Relaxed structures from a DFT study of Mo(NH3)F5 adsorbed on Mo/N-terminated β-Mo2N(001)

They can include metastable forms and reference structures, such as a clean host or a free molecule. Learned potentials proposed many of the starting structures, and made any amorphous part.

A slab (F5H3Mo73N37), relaxed in rev-vdW-DF2 with the first 72 atoms held:
118
Lattice="12.0037 0 0 -3.0009 9.0027 0 0 0 27.5" pbc="T T F"
Mo 1.511 1.5 6
Mo 7.512 1.5 6
Mo -1.49 4.501 6
Mo 4.511 4.501 6
Mo 1.51 7.502 6
Mo 7.512 7.502 6
N 0.01 0 6.094
N 6.012 0 6.094
N 3.011 3.001 6.094
N 9.013 3.001 6.094
N 0.01 6.002 6.094
N 6.012 6.002 6.094
Mo 4.511 1.5 6.189
Mo 10.513 1.5 6.189
Mo 1.511 4.501 6.189
Mo 7.512 4.501 6.189
Mo -1.49 7.502 6.189
Mo 4.511 7.502 6.189
Mo 3.011 0 7.997
Mo 9.013 0 7.997
Mo 0.01 3.001 7.997
Mo 6.012 3.001 7.997
Mo 3.011 6.002 7.997
Mo 9.013 6.002 7.997
N 1.511 1.5 8.091
N 7.512 1.5 8.091
N -1.49 4.501 8.091
N 4.511 4.501 8.091
N 1.51 7.502 8.091
N 7.512 7.502 8.091
Mo 0.01 0 8.185
Mo 6.012 0 8.185
Mo 3.011 3.001 8.185
Mo 9.013 3.001 8.185
Mo 0.01 6.002 8.185
Mo 6.012 6.002 8.185
Mo 4.511 1.5 9.993
Mo 10.513 1.5 9.993
Mo 1.511 4.501 9.993
Mo 7.512 4.501 9.993
Mo -1.49 7.502 9.993
Mo 4.511 7.502 9.993
N 3.011 0 10.088
N 9.013 0 10.088
N 0.01 3.001 10.088
N 6.012 3.001 10.088
N 3.011 6.002 10.088
N 9.013 6.002 10.088
Mo 1.511 1.5 10.182
Mo 7.512 1.5 10.182
Mo -1.49 4.501 10.182
Mo 4.511 4.501 10.182
Mo 1.51 7.502 10.182
Mo 7.512 7.502 10.182
Mo 0.01 0 11.99
Mo 6.012 0 11.99
Mo 3.011 3.001 11.99
Mo 9.013 3.001 11.99
Mo 0.01 6.002 11.99
Mo 6.012 6.002 11.99
N 4.511 1.5 12.084
N 10.513 1.5 12.084
N 1.511 4.501 12.084
N 7.512 4.501 12.084
N -1.49 7.502 12.084
N 4.511 7.502 12.084
Mo 3.011 0 12.178
Mo 9.013 0 12.178
Mo 0.01 3.001 12.178
Mo 6.012 3.001 12.178
Mo 3.011 6.002 12.178
Mo 9.013 6.002 12.178
N 0 0.005 14.045
N 3.021 2.998 14.047
N 0.01 6.003 14.04
N 3.031 8.987 14.042
Mo 1.503 1.519 14.088
N 9.016 3.005 14.061
N 6.012 5.993 14.062
Mo 1.513 7.48 14.11
Mo 4.528 1.49 14.246
Mo 7.522 1.494 14.157
Mo -1.47 4.515 14.171
Mo 4.507 4.47 14.168
Mo 4.554 7.53 14.249
Mo 7.515 7.503 14.158
Mo 10.495 1.49 14.261
Mo 1.502 4.492 14.251
Mo 7.513 4.503 14.264
Mo -1.489 7.503 14.258
Mo 2.999 0.005 15.934
Mo 6.019 0.049 16.032
Mo 6.032 3.005 15.982
Mo 9.009 5.999 15.978
Mo 6.009 8.997 15.971
Mo 8.999 8.953 16.034
Mo 0.053 3.039 16.057
Mo 2.966 3.046 16.118
Mo 8.98 2.984 16.053
Mo 0.062 5.921 16.126
Mo 2.965 6.014 16.069
Mo 6.041 6.022 16.056
N 1.485 1.457 16.181
N 1.482 7.563 16.197
N 4.581 4.492 16.3
N 10.452 4.502 16.287
N 7.523 1.486 16.356
N 7.503 7.507 16.357
F 2.672 6.345 18.147
F 2.704 2.658 18.172
F 0.192 3.183 18.152
Mo 1.739 4.502 18.174
F 0.175 5.813 18.206
H 4.547 4.535 18.538
N 3.757 4.52 19.195
H 3.794 3.679 19.776
H 3.778 5.35 19.79
F 1.427 4.444 20.113

A slab (F5H3Mo73N37, net moment 1.2 μB), relaxed in rev-vdW-DF2 with the first 72 atoms held:
118
Lattice="12.0037 0 0 -3.0009 9.0027 0 0 0 27.5" pbc="T T F"
Mo 1.511 1.5 6
Mo 7.512 1.5 6
Mo -1.49 4.501 6
Mo 4.511 4.501 6
Mo 1.51 7.502 6
Mo 7.512 7.502 6
N 0.01 0 6.094
N 6.012 0 6.094
N 3.011 3.001 6.094
N 9.013 3.001 6.094
N 0.01 6.002 6.094
N 6.012 6.002 6.094
Mo 4.511 1.5 6.189
Mo 10.513 1.5 6.189
Mo 1.511 4.501 6.189
Mo 7.512 4.501 6.189
Mo -1.49 7.502 6.189
Mo 4.511 7.502 6.189
Mo 3.011 0 7.997
Mo 9.013 0 7.997
Mo 0.01 3.001 7.997
Mo 6.012 3.001 7.997
Mo 3.011 6.002 7.997
Mo 9.013 6.002 7.997
N 1.511 1.5 8.091
N 7.512 1.5 8.091
N -1.49 4.501 8.091
N 4.511 4.501 8.091
N 1.51 7.502 8.091
N 7.512 7.502 8.091
Mo 0.01 0 8.185
Mo 6.012 0 8.185
Mo 3.011 3.001 8.185
Mo 9.013 3.001 8.185
Mo 0.01 6.002 8.185
Mo 6.012 6.002 8.185
Mo 4.511 1.5 9.993
Mo 10.513 1.5 9.993
Mo 1.511 4.501 9.993
Mo 7.512 4.501 9.993
Mo -1.49 7.502 9.993
Mo 4.511 7.502 9.993
N 3.011 0 10.088
N 9.013 0 10.088
N 0.01 3.001 10.088
N 6.012 3.001 10.088
N 3.011 6.002 10.088
N 9.013 6.002 10.088
Mo 1.511 1.5 10.182
Mo 7.512 1.5 10.182
Mo -1.49 4.501 10.182
Mo 4.511 4.501 10.182
Mo 1.51 7.502 10.182
Mo 7.512 7.502 10.182
Mo 0.01 0 11.99
Mo 6.012 0 11.99
Mo 3.011 3.001 11.99
Mo 9.013 3.001 11.99
Mo 0.01 6.002 11.99
Mo 6.012 6.002 11.99
N 4.511 1.5 12.084
N 10.513 1.5 12.084
N 1.511 4.501 12.084
N 7.512 4.501 12.084
N -1.49 7.502 12.084
N 4.511 7.502 12.084
Mo 3.011 0 12.178
Mo 9.013 0 12.178
Mo 0.01 3.001 12.178
Mo 6.012 3.001 12.178
Mo 3.011 6.002 12.178
Mo 9.013 6.002 12.178
N 3.013 3.001 14.048
N 9.008 3.008 14.043
N -2.988 8.998 14.048
N 3.009 9.001 14.049
Mo 1.5 1.483 14.119
Mo 7.524 1.514 14.119
N 0.017 5.989 14.054
N 6.004 6.013 14.055
Mo 10.515 1.505 14.246
Mo 4.503 4.508 14.154
Mo 10.493 4.488 14.167
Mo 1.52 7.494 14.153
Mo 7.534 7.515 14.16
Mo 4.511 1.499 14.253
Mo 1.533 4.515 14.259
Mo 7.519 4.524 14.263
Mo -1.494 7.481 14.261
Mo 4.488 7.488 14.258
Mo 3.018 0.002 15.958
Mo 9.03 0.035 16.022
Mo 0.002 2.971 16.008
Mo 3.06 3.012 16.04
Mo 6 2.996 15.957
Mo 0.014 6.039 16.043
Mo 3.011 6.001 15.967
Mo 6.005 5.968 16.044
Mo 9.013 6 15.981
Mo 2.965 8.99 16.04
Mo 11.936 0.064 16.142
Mo 9.071 2.947 16.13
N 1.563 1.486 16.217
N 7.458 1.512 16.218
N -1.479 4.544 16.299
N 7.505 7.449 16.284
N 4.507 4.512 16.352
N 1.515 7.492 16.35
F 8.962 0.093 18.066
F 0.082 2.846 18.077
F 0.058 0.092 18.209
F 8.939 2.868 18.211
Mo 10.509 1.477 18.256
H -1.296 3.946 19.792
F 10.307 0.544 19.972
N 10.675 2.965 20.078
H -0.491 2.735 20.617
H 9.856 2.794 20.664

A slab (F5H3Mo73N37), relaxed in rev-vdW-DF2 with the first 72 atoms held:
118
Lattice="12.0037 0 0 -3.0009 9.0027 0 0 0 27.5" pbc="T T F"
Mo 1.511 1.5 6
Mo 7.512 1.5 6
Mo -1.49 4.501 6
Mo 4.511 4.501 6
Mo 1.51 7.502 6
Mo 7.512 7.502 6
N 0.01 0 6.094
N 6.012 0 6.094
N 3.011 3.001 6.094
N 9.013 3.001 6.094
N 0.01 6.002 6.094
N 6.012 6.002 6.094
Mo 4.511 1.5 6.189
Mo 10.513 1.5 6.189
Mo 1.511 4.501 6.189
Mo 7.512 4.501 6.189
Mo -1.49 7.502 6.189
Mo 4.511 7.502 6.189
Mo 3.011 0 7.997
Mo 9.013 0 7.997
Mo 0.01 3.001 7.997
Mo 6.012 3.001 7.997
Mo 3.011 6.002 7.997
Mo 9.013 6.002 7.997
N 1.511 1.5 8.091
N 7.512 1.5 8.091
N -1.49 4.501 8.091
N 4.511 4.501 8.091
N 1.51 7.502 8.091
N 7.512 7.502 8.091
Mo 0.01 0 8.185
Mo 6.012 0 8.185
Mo 3.011 3.001 8.185
Mo 9.013 3.001 8.185
Mo 0.01 6.002 8.185
Mo 6.012 6.002 8.185
Mo 4.511 1.5 9.993
Mo 10.513 1.5 9.993
Mo 1.511 4.501 9.993
Mo 7.512 4.501 9.993
Mo -1.49 7.502 9.993
Mo 4.511 7.502 9.993
N 3.011 0 10.088
N 9.013 0 10.088
N 0.01 3.001 10.088
N 6.012 3.001 10.088
N 3.011 6.002 10.088
N 9.013 6.002 10.088
Mo 1.511 1.5 10.182
Mo 7.512 1.5 10.182
Mo -1.49 4.501 10.182
Mo 4.511 4.501 10.182
Mo 1.51 7.502 10.182
Mo 7.512 7.502 10.182
Mo 0.01 0 11.99
Mo 6.012 0 11.99
Mo 3.011 3.001 11.99
Mo 9.013 3.001 11.99
Mo 0.01 6.002 11.99
Mo 6.012 6.002 11.99
N 4.511 1.5 12.084
N 10.513 1.5 12.084
N 1.511 4.501 12.084
N 7.512 4.501 12.084
N -1.49 7.502 12.084
N 4.511 7.502 12.084
Mo 3.011 0 12.178
Mo 9.013 0 12.178
Mo 0.01 3.001 12.178
Mo 6.012 3.001 12.178
Mo 3.011 6.002 12.178
Mo 9.013 6.002 12.178
N 3.004 2.998 14.045
N 9.017 2.999 14.041
N 0.011 6.009 14.043
N 6.001 0.018 14.058
Mo 4.525 4.492 14.086
Mo 10.496 4.504 14.092
N 6.004 6.01 14.052
N -2.987 8.994 14.061
Mo 1.523 1.494 14.159
Mo 7.521 1.53 14.178
Mo 7.494 4.481 14.243
Mo -1.453 7.533 14.246
Mo 1.497 7.513 14.157
Mo 7.479 7.5 14.15
Mo 4.505 1.502 14.264
Mo 10.492 1.475 14.269
Mo 1.509 4.505 14.252
Mo 4.522 7.545 14.256
Mo 3.008 5.996 15.942
Mo 9.015 0.005 15.989
Mo 0.023 2.991 15.95
Mo 2.954 2.982 16.04
Mo 0.064 6.01 16.037
Mo 0.012 8.997 15.97
Mo 3.005 8.976 16.046
Mo 0.025 0.016 16.051
Mo 8.929 3.05 16.123
Mo 6.031 3.053 16.052
Mo 6.072 5.967 16.125
Mo 9.032 5.952 16.085
N -1.421 4.459 16.17
N 4.454 4.496 16.171
N 7.495 1.46 16.305
N 7.518 7.568 16.279
N 1.519 1.474 16.357
N 1.515 7.507 16.354
F 9.454 5.68 18.132
F 8.778 3.245 18.211
F 6.232 3.296 18.154
Mo 7.541 4.906 18.168
F 5.639 5.756 18.155
F 7.577 6.631 19.057
N 7.411 4.338 20.404
H 6.55 3.818 20.593
H 8.205 3.759 20.69
H 7.41 5.208 20.942

A slab (F5H3Mo73N37), relaxed in rev-vdW-DF2 with the first 72 atoms held:
118
Lattice="12.0037 0 0 -3.0009 9.0027 0 0 0 27.5" pbc="T T F"
Mo 1.511 1.5 6
Mo 7.512 1.5 6
Mo -1.49 4.501 6
Mo 4.511 4.501 6
Mo 1.51 7.502 6
Mo 7.512 7.502 6
N 0.01 0 6.094
N 6.012 0 6.094
N 3.011 3.001 6.094
N 9.013 3.001 6.094
N 0.01 6.002 6.094
N 6.012 6.002 6.094
Mo 4.511 1.5 6.189
Mo 10.513 1.5 6.189
Mo 1.511 4.501 6.189
Mo 7.512 4.501 6.189
Mo -1.49 7.502 6.189
Mo 4.511 7.502 6.189
Mo 3.011 0 7.997
Mo 9.013 0 7.997
Mo 0.01 3.001 7.997
Mo 6.012 3.001 7.997
Mo 3.011 6.002 7.997
Mo 9.013 6.002 7.997
N 1.511 1.5 8.091
N 7.512 1.5 8.091
N -1.49 4.501 8.091
N 4.511 4.501 8.091
N 1.51 7.502 8.091
N 7.512 7.502 8.091
Mo 0.01 0 8.185
Mo 6.012 0 8.185
Mo 3.011 3.001 8.185
Mo 9.013 3.001 8.185
Mo 0.01 6.002 8.185
Mo 6.012 6.002 8.185
Mo 4.511 1.5 9.993
Mo 10.513 1.5 9.993
Mo 1.511 4.501 9.993
Mo 7.512 4.501 9.993
Mo -1.49 7.502 9.993
Mo 4.511 7.502 9.993
N 3.011 0 10.088
N 9.013 0 10.088
N 0.01 3.001 10.088
N 6.012 3.001 10.088
N 3.011 6.002 10.088
N 9.013 6.002 10.088
Mo 1.511 1.5 10.182
Mo 7.512 1.5 10.182
Mo -1.49 4.501 10.182
Mo 4.511 4.501 10.182
Mo 1.51 7.502 10.182
Mo 7.512 7.502 10.182
Mo 0.01 0 11.99
Mo 6.012 0 11.99
Mo 3.011 3.001 11.99
Mo 9.013 3.001 11.99
Mo 0.01 6.002 11.99
Mo 6.012 6.002 11.99
N 4.511 1.5 12.084
N 10.513 1.5 12.084
N 1.511 4.501 12.084
N 7.512 4.501 12.084
N -1.49 7.502 12.084
N 4.511 7.502 12.084
Mo 3.011 0 12.178
Mo 9.013 0 12.178
Mo 0.01 3.001 12.178
Mo 6.012 3.001 12.178
Mo 3.011 6.002 12.178
Mo 9.013 6.002 12.178
N 0.006 6.01 14.045
Mo 1.511 7.518 14.03
N 6.008 0.004 14.098
Mo 7.525 1.516 14.056
N 3.006 3.004 14.055
N 9.032 3.016 14.051
Mo 4.529 4.471 14.147
N 6.016 5.999 14.055
N -2.987 9 14.056
Mo 1.502 1.514 14.15
Mo -1.48 4.52 14.175
Mo 7.511 7.506 14.164
Mo 4.551 1.51 14.273
Mo 10.515 1.498 14.257
Mo 1.486 4.5 14.268
Mo 7.508 4.496 14.258
Mo -1.487 7.489 14.271
Mo 4.512 7.51 14.264
Mo 9.023 0.006 15.938
Mo 3.042 5.99 15.917
Mo 2.962 0.018 15.968
Mo -0.006 2.978 15.967
Mo 3.021 2.996 16.038
Mo 6.018 2.993 15.965
Mo 9.015 3.002 16.047
Mo 6.015 5.991 16.041
Mo 8.987 6.005 15.965
Mo 8.992 8.99 16.044
Mo -0.056 5.902 16.097
N 1.434 7.432 16.126
Mo 6.039 0.01 16.204
N 7.529 1.502 16.201
N 1.468 1.527 16.308
N 4.534 4.478 16.31
N 7.498 7.5 16.345
N 10.45 4.462 16.359
F 2.946 6.282 18.013
F -0.189 8.668 18.042
F 0.363 6.278 18.137
Mo 1.733 7.92 18.195
F 3.588 8.808 18.242
H 4.351 1.664 18.572
N 4.553 0.891 19.221
H 5.439 1.065 19.703
H 3.805 0.813 19.917
F 2.001 7.572 20.082
